Relaxed structures: R-3m CuAlO2(01-12) on F-43m AgI(100)

5 cells of CuAlO2(01-12) on 4 of AgI(100), with [20-2-1] along [001]; the film is strained by +2.8% and −0.9% in the plane and −0.2% along its normal. The learned potential PET-MAD placed the film on the substrate, for up to three pairs of terminations. DFT then relaxed up to 6 Å on each side of the interface, with the rest of the substrate held and the rest of the film rigid, and the same atoms of each slab alone.

The interface (24 Ag, 40 Al, 40 Cu, 24 I and 80 O atoms), relaxed in r2SCAN+rVV10:
208
Lattice="4.6049 4.6049 0 -9.2098 9.2098 0 0 0 50.4" pbc="T T F"
I -0.005 2.928 6.914
I -4.61 7.533 6.914
I -0.011 6.915 7.084
I -4.616 11.52 7.084
Ag -0.034 0.338 7.587
Ag -4.639 4.943 7.587
Ag 2.155 2.163 8.569
Ag -2.45 6.768 8.569
Ag 2.426 6.778 8.565
Ag -2.179 11.383 8.565
I -2.315 4.547 10.292
I 2.312 4.552 10.291
I -6.92 9.152 10.292
I -2.293 9.157 10.291
Ag 0 0 11.938
Ag -4.605 4.605 11.938
Ag 0 4.605 11.938
Ag -4.605 9.21 11.938
I 0 2.302 13.566
I -4.605 6.907 13.566
I 0 6.907 13.566
I -4.605 11.512 13.566
Ag -2.302 2.302 15.194
Ag 2.302 2.302 15.194
Ag -6.907 6.907 15.194
Ag -2.302 6.907 15.194
I -2.302 4.605 16.822
I 2.302 4.605 16.822
I -6.907 9.21 16.822
I -2.302 9.21 16.822
Ag 0 0 18.45
Ag -4.605 4.605 18.45
Ag 0 4.605 18.45
Ag -4.605 9.21 18.45
I -4.728 11.485 20.017
I -0.047 2.346 20.071
I -4.448 6.88 20.122
I -0.076 6.918 20.11
Ag -2.291 11.31 21.445
Ag 2.226 6.935 21.709
Ag 2.243 2.433 21.807
Ag -2.204 6.822 21.989
I -7.339 9.081 22.91
I 2.711 4.703 23.346
Ag 0.129 5.602 23.44
I -2.436 9.255 23.419
I -2.409 4.508 23.567
Ag -4.989 8.779 24.236
O 1.287 3.236 26.034
O 0.366 6.001 25.958
O -6.038 6.96 26.009
O -0.497 8.758 26.07
O -6.949 9.715 26.102
Cu 2.99 3.816 26.505
Cu 2.062 6.56 26.505
Cu -4.35 7.49 26.518
Al -1.882 9.848 26.54
Cu -5.263 10.284 26.532
Al 0.862 1.568 26.602
Al -0.076 4.31 26.587
Cu -3.428 4.721 26.562
Al -0.971 7.092 26.607
Al -7.42 8.021 26.599
O -3.547 10.845 26.947
O -0.833 2.532 26.975
O -1.715 5.311 26.996
O -2.64 8.055 26.968
O -4.49 13.594 26.953
O 1.121 1.654 28.415
O 0.212 4.412 28.398
O -0.701 7.173 28.416
O -7.156 8.099 28.411
O -1.631 9.945 28.379
Al -0.43 2.667 28.865
Cu 1.898 4.97 28.888
Al -1.339 5.433 28.871
Cu -4.545 5.891 28.885
Cu 0.981 7.745 28.898
Al -2.258 8.2 28.859
Cu -5.473 8.661 28.915
Al -8.716 9.115 28.863
Al -3.174 10.957 28.857
Cu -6.399 11.432 28.901
O -1.944 3.697 29.387
O 3.575 5.534 29.384
O -2.868 6.463 29.383
O -3.786 9.225 29.374
O -4.709 11.981 29.375
O 0.029 2.818 30.702
O -0.891 5.582 30.704
O -1.812 8.348 30.698
O -8.26 9.264 30.7
O -2.732 11.106 30.698
Al -0.584 1.08 31.221
Cu 1.719 3.382 31.22
Al -1.505 3.843 31.221
Cu 0.798 6.145 31.22
Al -2.426 6.606 31.221
Cu -5.649 7.066 31.22
Cu -0.123 8.908 31.22
Al -3.347 9.369 31.221
Cu -6.57 9.829 31.22
Al -4.268 12.132 31.221
O 3.399 3.952 31.745
O -3.047 4.873 31.745
O 2.478 6.715 31.745
O -3.968 7.636 31.745
O -4.889 10.399 31.745
O -0.144 1.22 33.051
O -1.065 3.983 33.051
O -1.986 6.746 33.051
O -2.907 9.509 33.051
O -3.828 12.272 33.051
Cu 1.538 1.786 33.572
Al -1.687 2.248 33.574
Al 3.839 4.09 33.574
Cu 0.617 4.549 33.572
Al -2.608 5.011 33.574
Cu -0.304 7.312 33.572
Al -3.529 7.774 33.574
Cu -6.751 8.233 33.572
Cu -1.225 10.075 33.572
Al -4.45 10.537 33.574
O -3.229 3.278 34.097
O 2.297 5.12 34.097
O -4.15 6.041 34.097
O -5.071 8.804 34.097
O -5.992 11.567 34.097
O -1.247 2.387 35.403
O -2.168 5.15 35.403
O -3.089 7.913 35.403
O -4.01 10.676 35.403
O -4.931 13.439 35.403
Cu 0.435 2.954 35.924
Al -2.789 3.416 35.926
Al 2.737 5.257 35.926
Cu -0.486 5.717 35.924
Al -3.71 6.178 35.926
Cu -1.407 8.48 35.924
Al -4.631 8.941 35.926
Cu -7.853 9.401 35.924
Cu -2.328 11.243 35.924
Al -5.552 11.704 35.926
O 2.116 3.524 36.449
O -4.331 4.446 36.449
O 1.195 6.287 36.449
O -5.252 7.208 36.449
O -6.173 9.971 36.449
O -2.349 3.555 37.755
O 3.177 5.397 37.755
O -3.27 6.318 37.755
O -4.191 9.081 37.755
O -5.112 11.844 37.755
Cu 0.254 1.358 38.276
Al 2.555 3.662 38.278
Cu -0.667 4.121 38.276
Al -3.891 4.583 38.278
Al 1.635 6.425 38.278
Cu -1.588 6.884 38.276
Al -4.812 7.346 38.278
Cu -2.509 9.647 38.276
Al -5.733 10.109 38.278
Cu -3.43 12.41 38.276
O 1.021 4.686 38.796
O -5.426 5.607 38.796
O 0.1 7.449 38.796
O -6.347 8.37 38.796
O -7.268 11.133 38.796
O 2.991 3.807 40.116
O -3.455 4.728 40.116
O 2.071 6.57 40.116
O -4.376 7.491 40.116
O -5.297 10.254 40.116
Cu -0.853 2.523 40.601
Al 1.467 4.834 40.639
Cu -1.774 5.286 40.601
Al -4.98 5.755 40.639
Al 0.546 7.597 40.639
Cu -2.695 8.049 40.601
Al -5.901 8.518 40.639
Cu -3.616 10.812 40.601
Al -6.822 11.281 40.639
Cu -4.537 13.575 40.601
O 0.833 3.087 41.09
O -0.088 5.85 41.09
O -6.535 6.771 41.09
O -1.009 8.613 41.09
O -7.456 9.534 41.09
O 1.839 4.958 42.541
O -4.608 5.879 42.541
O 0.918 7.721 42.541
O -5.529 8.642 42.541
O -6.45 11.405 42.541
Al 1.071 3.169 42.912
Al 0.151 5.932 42.912
Al -6.296 6.853 42.912
Al -0.77 8.695 42.912
Al -7.217 9.616 42.912
Cu -1.967 3.687 42.976
Cu 3.559 5.529 42.976
Cu -2.888 6.45 42.976
Cu -3.809 9.213 42.976
Cu -4.73 11.976 42.976
O 0.639 1.489 43.483
O -0.282 4.252 43.483
O -1.203 7.015 43.483
O -7.65 7.936 43.483
O -2.124 9.778 43.483

The strained slab of R-3m CuAlO2(01-12) alone (40 Al, 40 Cu and 80 O atoms), relaxed in r2SCAN+rVV10:
160
Lattice="4.6049 4.6049 0 -9.2098 9.2098 0 0 0 30.72" pbc="T T F"
O 1.314 3.249 6.63
O 0.392 6.011 6.63
O -6.054 6.932 6.63
O -0.528 8.774 6.63
O -6.975 9.695 6.63
Al 0.883 1.57 7.205
Cu 2.995 3.809 7.152
Al -0.038 4.333 7.205
Cu -3.452 4.73 7.152
Cu 2.074 6.572 7.152
Al -0.959 7.096 7.205
Cu -4.373 7.493 7.152
Al -7.405 8.017 7.205
Al -1.88 9.859 7.205
Cu -5.294 10.256 7.152
O -0.808 2.542 7.57
O -1.729 5.305 7.57
O -2.65 8.068 7.57
O -3.571 10.831 7.57
O -4.492 13.594 7.57
O 1.125 1.651 9.018
O 0.205 4.414 9.018
O -0.717 7.177 9.018
O -7.164 8.098 9.017
O -1.638 9.94 9.018
Al -0.431 2.668 9.47
Cu 1.89 4.976 9.512
Al -1.352 5.431 9.47
Cu -4.557 5.897 9.512
Cu 0.969 7.739 9.512
Al -2.273 8.194 9.47
Cu -5.478 8.66 9.512
Al -8.72 9.115 9.47
Al -3.194 10.956 9.47
Cu -6.399 11.423 9.512
O -1.954 3.696 9.991
O 3.573 5.538 9.991
O -2.874 6.459 9.991
O -3.796 9.222 9.991
O -4.716 11.985 9.991
O 0.021 2.817 11.309
O -0.9 5.58 11.309
O -1.821 8.343 11.309
O -8.268 9.264 11.309
O -2.742 11.106 11.309
Al -0.593 1.08 11.832
Cu 1.71 3.381 11.83
Al -1.514 3.842 11.832
Cu 0.789 6.144 11.83
Al -2.435 6.606 11.832
Cu -5.658 7.065 11.83
Cu -0.132 8.907 11.83
Al -3.356 9.368 11.832
Cu -6.579 9.828 11.83
Al -4.277 12.131 11.832
O 3.39 3.952 12.355
O -3.057 4.873 12.355
O 2.469 6.715 12.355
O -3.977 7.636 12.355
O -4.898 10.399 12.355
O -0.153 1.219 13.661
O -1.074 3.982 13.661
O -1.995 6.745 13.661
O -2.916 9.508 13.661
O -3.837 12.271 13.661
Cu 1.529 1.786 14.182
Al -1.696 2.247 14.184
Al 3.83 4.089 14.184
Cu 0.608 4.548 14.182
Al -2.617 5.01 14.184
Cu -0.313 7.311 14.182
Al -3.538 7.773 14.184
Cu -6.76 8.232 14.182
Cu -1.234 10.074 14.182
Al -4.459 10.536 14.184
O -3.238 3.277 14.707
O 2.288 5.119 14.707
O -4.159 6.04 14.707
O -5.08 8.803 14.707
O -6.001 11.566 14.707
O -1.256 2.386 16.013
O -2.177 5.149 16.013
O -3.098 7.912 16.013
O -4.019 10.675 16.013
O -4.94 13.438 16.013
Cu 0.426 2.953 16.534
Al -2.798 3.415 16.536
Al 2.728 5.257 16.536
Cu -0.495 5.716 16.534
Al -3.719 6.178 16.536
Cu -1.416 8.479 16.534
Al -4.64 8.941 16.536
Cu -7.862 9.4 16.534
Cu -2.337 11.242 16.534
Al -5.561 11.703 16.536
O 2.107 3.524 17.059
O -4.34 4.445 17.059
O 1.186 6.287 17.059
O -5.261 7.208 17.059
O -6.182 9.971 17.059
O -2.358 3.554 18.365
O 3.168 5.396 18.365
O -3.279 6.317 18.365
O -4.2 9.08 18.365
O -5.121 11.843 18.365
Cu 0.245 1.358 18.887
Al 2.546 3.661 18.888
Cu -0.676 4.12 18.887
Al -3.9 4.582 18.888
Al 1.626 6.424 18.888
Cu -1.597 6.883 18.887
Al -4.821 7.345 18.888
Cu -2.518 9.646 18.887
Al -5.742 10.108 18.888
Cu -3.439 12.409 18.887
O 1.012 4.685 19.406
O -5.435 5.606 19.406
O 0.091 7.448 19.406
O -6.356 8.369 19.406
O -7.277 11.132 19.406
O 2.983 3.806 20.726
O -3.464 4.727 20.726
O 2.062 6.569 20.726
O -4.385 7.49 20.726
O -5.306 10.253 20.726
Cu -0.862 2.522 21.211
Al 1.458 4.834 21.249
Cu -1.783 5.285 21.211
Al -4.989 5.755 21.249
Al 0.537 7.597 21.249
Cu -2.704 8.048 21.211
Al -5.91 8.518 21.249
Cu -3.625 10.811 21.211
Al -6.831 11.28 21.249
Cu -4.546 13.574 21.211
O 0.824 3.087 21.7
O -0.097 5.85 21.7
O -6.544 6.771 21.7
O -1.018 8.613 21.7
O -7.465 9.534 21.7
O 1.83 4.957 23.151
O -4.617 5.878 23.151
O 0.909 7.72 23.151
O -5.538 8.641 23.151
O -6.459 11.404 23.151
Al 1.062 3.169 23.522
Al 0.142 5.932 23.522
Al -6.305 6.853 23.522
Al -0.779 8.694 23.522
Al -7.226 9.616 23.522
Cu -1.976 3.686 23.587
Cu 3.55 5.528 23.587
Cu -2.897 6.449 23.587
Cu -3.818 9.212 23.587
Cu -4.739 11.975 23.587
O 0.63 1.488 24.093
O -0.291 4.252 24.093
O -1.212 7.014 24.093
O -7.659 7.935 24.093
O -2.133 9.777 24.093

The interface (24 Ag, 40 Al, 40 Cu, 24 I and 80 O atoms), relaxed in r2SCAN+rVV10:
208
Lattice="4.6049 4.6049 0 -9.2098 9.2098 0 0 0 53.76" pbc="T T F"
I -0.002 6.922 7.048
I -4.606 11.527 7.048
Ag -1.488 6.909 9.297
Ag 1.487 6.923 9.297
Ag -6.093 11.514 9.297
Ag -3.118 11.528 9.297
I -2.303 4.618 10.713
I 2.299 4.615 10.698
I -6.908 9.223 10.713
I -2.306 9.22 10.698
Ag -0.009 0.016 12.38
Ag -4.614 4.621 12.38
Ag 0.007 4.588 12.381
Ag -4.598 9.193 12.381
I 0 2.302 14.004
I -4.605 6.907 14.004
I 0 6.907 14.004
I -4.605 11.512 14.004
Ag -2.302 2.302 15.632
Ag 2.302 2.302 15.632
Ag -6.907 6.907 15.632
Ag -2.302 6.907 15.632
I -2.302 4.605 17.261
I 2.302 4.605 17.261
I -6.907 9.21 17.261
I -2.302 9.21 17.261
Ag 0 0 18.889
Ag -4.605 4.605 18.889
Ag 0 4.605 18.889
Ag -4.605 9.21 18.889
I 0 2.302 20.517
I -4.605 6.907 20.517
I 0 6.907 20.517
I -4.605 11.512 20.517
Ag -2.304 2.404 22.113
Ag -2.305 6.963 22.113
Ag 2.309 2.434 22.198
Ag -2.326 11.419 22.194
I -6.832 9.225 23.639
I 2.354 4.763 23.799
I -2.301 4.667 23.864
I -2.313 9.137 23.876
Ag 0.053 0.858 25.117
Ag -0.077 3.794 25.179
Ag -4.477 5.551 25.258
Ag -4.566 8.434 25.308
I 1.225 2.371 27.046
I -5.909 6.885 27.12
O -1.984 3.338 29.216
O 3.54 5.177 29.234
O -2.888 6.1 29.223
O -3.81 8.884 29.234
O -4.735 11.637 29.236
Cu 0.631 1.125 29.774
Al 3.111 3.503 29.815
Cu -0.301 3.91 29.756
Al -3.324 4.428 29.817
Al 2.197 6.266 29.817
Cu -1.209 6.659 29.755
Al -4.268 7.186 29.766
Cu -2.125 9.422 29.765
Al -5.159 9.961 29.83
Cu -3.058 12.222 29.763
O 1.424 4.479 30.198
O -5.006 5.387 30.198
O 0.511 7.238 30.186
O -5.939 8.186 30.212
O -6.848 10.923 30.213
O 3.379 3.598 31.628
O -3.064 4.507 31.626
O 2.456 6.358 31.626
O -3.988 7.274 31.6
O -4.899 10.047 31.64
Cu -0.459 2.312 32.119
Al 1.821 4.609 32.085
Cu -1.378 5.069 32.122
Al -4.619 5.533 32.079
Al 0.899 7.371 32.086
Cu -2.304 7.839 32.108
Al -5.535 8.295 32.084
Cu -8.747 8.77 32.116
Cu -3.216 10.606 32.131
Al -6.462 11.058 32.091
O 1.222 2.875 32.61
O 0.3 5.638 32.609
O -6.139 6.561 32.607
O -0.622 8.4 32.606
O -7.063 9.323 32.611
O 2.281 4.762 33.923
O -4.164 5.682 33.92
O 1.36 7.524 33.923
O -5.084 8.444 33.923
O -6.008 11.21 33.926
Cu -0.634 0.72 34.444
Al 1.668 3.023 34.445
Cu -1.555 3.482 34.444
Al 0.747 5.786 34.445
Cu -2.476 6.245 34.444
Al -5.7 6.707 34.445
Al -0.174 8.549 34.445
Cu -3.397 9.008 34.444
Al -6.621 9.47 34.445
Cu -4.318 11.771 34.444
O 1.046 1.29 34.969
O 0.125 4.053 34.969
O -0.796 6.816 34.969
O -7.242 7.737 34.969
O -1.716 9.579 34.969
O 2.108 3.163 36.275
O 1.187 5.925 36.275
O -5.26 6.846 36.275
O 0.266 8.688 36.275
O -6.181 9.609 36.275
Cu -1.736 1.887 36.796
Al 0.565 4.191 36.797
Cu -2.657 4.65 36.796
Al -0.356 6.954 36.797
Cu -3.578 7.413 36.796
Al -6.803 7.875 36.797
Al -1.277 9.716 36.797
Cu -4.499 10.176 36.796
Al -7.724 10.637 36.797
Cu -5.42 12.939 36.796
O -0.056 2.458 37.321
O -0.977 5.221 37.321
O -1.898 7.984 37.321
O -8.345 8.905 37.321
O -2.819 10.746 37.321
O 1.005 4.33 38.627
O 0.084 7.093 38.627
O -6.363 8.014 38.627
O -0.837 9.856 38.627
O -7.284 10.777 38.627
Al 0.384 2.595 39.15
Cu -2.839 3.055 39.148
Cu 2.687 4.896 39.148
Al -0.537 5.358 39.15
Cu -3.76 5.817 39.148
Al -1.458 8.121 39.15
Cu -4.681 8.58 39.148
Al -7.905 9.042 39.15
Al -2.379 10.884 39.15
Cu -5.601 11.343 39.148
O -0.237 0.862 39.673
O -1.158 3.625 39.673
O -2.079 6.388 39.673
O -3 9.151 39.673
O -3.921 11.914 39.673
O 0.824 2.735 40.979
O -0.097 5.498 40.979
O -1.018 8.261 40.979
O -7.465 9.181 40.979
O -1.939 11.023 40.979
Al 0.203 1 41.502
Cu 2.506 3.301 41.5
Al -0.718 3.763 41.502
Cu -3.941 4.222 41.5
Cu 1.585 6.064 41.5
Al -1.639 6.526 41.502
Cu -4.862 6.985 41.5
Al -2.56 9.289 41.502
Cu -5.783 9.748 41.5
Al -3.481 12.052 41.502
O -1.332 2.024 42.02
O -2.253 4.787 42.02
O -3.174 7.55 42.02
O -4.095 10.313 42.02
O -5.016 13.076 42.02
O 0.638 1.145 43.34
O -0.282 3.908 43.34
O -1.203 6.671 43.34
O -2.124 9.433 43.34
O -3.045 12.196 43.34
Cu 1.399 4.466 43.825
Cu -5.048 5.387 43.825
Cu 0.478 7.229 43.825
Cu -5.969 8.15 43.825
Cu -6.89 10.912 43.825
Al -0.886 2.172 43.863
Al -1.807 4.935 43.863
Al -2.728 7.698 43.863
Al -3.649 10.461 43.863
Al -4.57 13.224 43.863
O -2.441 3.188 44.314
O 3.085 5.03 44.314
O -3.362 5.951 44.314
O -4.283 8.714 44.314
O -5.204 11.477 44.314
O -0.514 2.296 45.765
O -1.435 5.059 45.765
O -2.356 7.822 45.765
O -3.277 10.585 45.765
O -4.198 13.348 45.765
Al -2.202 3.27 46.136
Al 3.323 5.112 46.136
Al -3.123 6.033 46.136
Al -4.044 8.796 46.136
Al -4.965 11.559 46.136
Cu 1.206 2.867 46.2
Cu 0.285 5.629 46.2
Cu -6.162 6.551 46.2
Cu -0.636 8.393 46.2
Cu -7.083 9.313 46.2
O 2.891 3.432 46.707
O -3.556 4.353 46.707
O 1.97 6.195 46.707
O -4.477 7.116 46.707
O -5.398 9.879 46.707
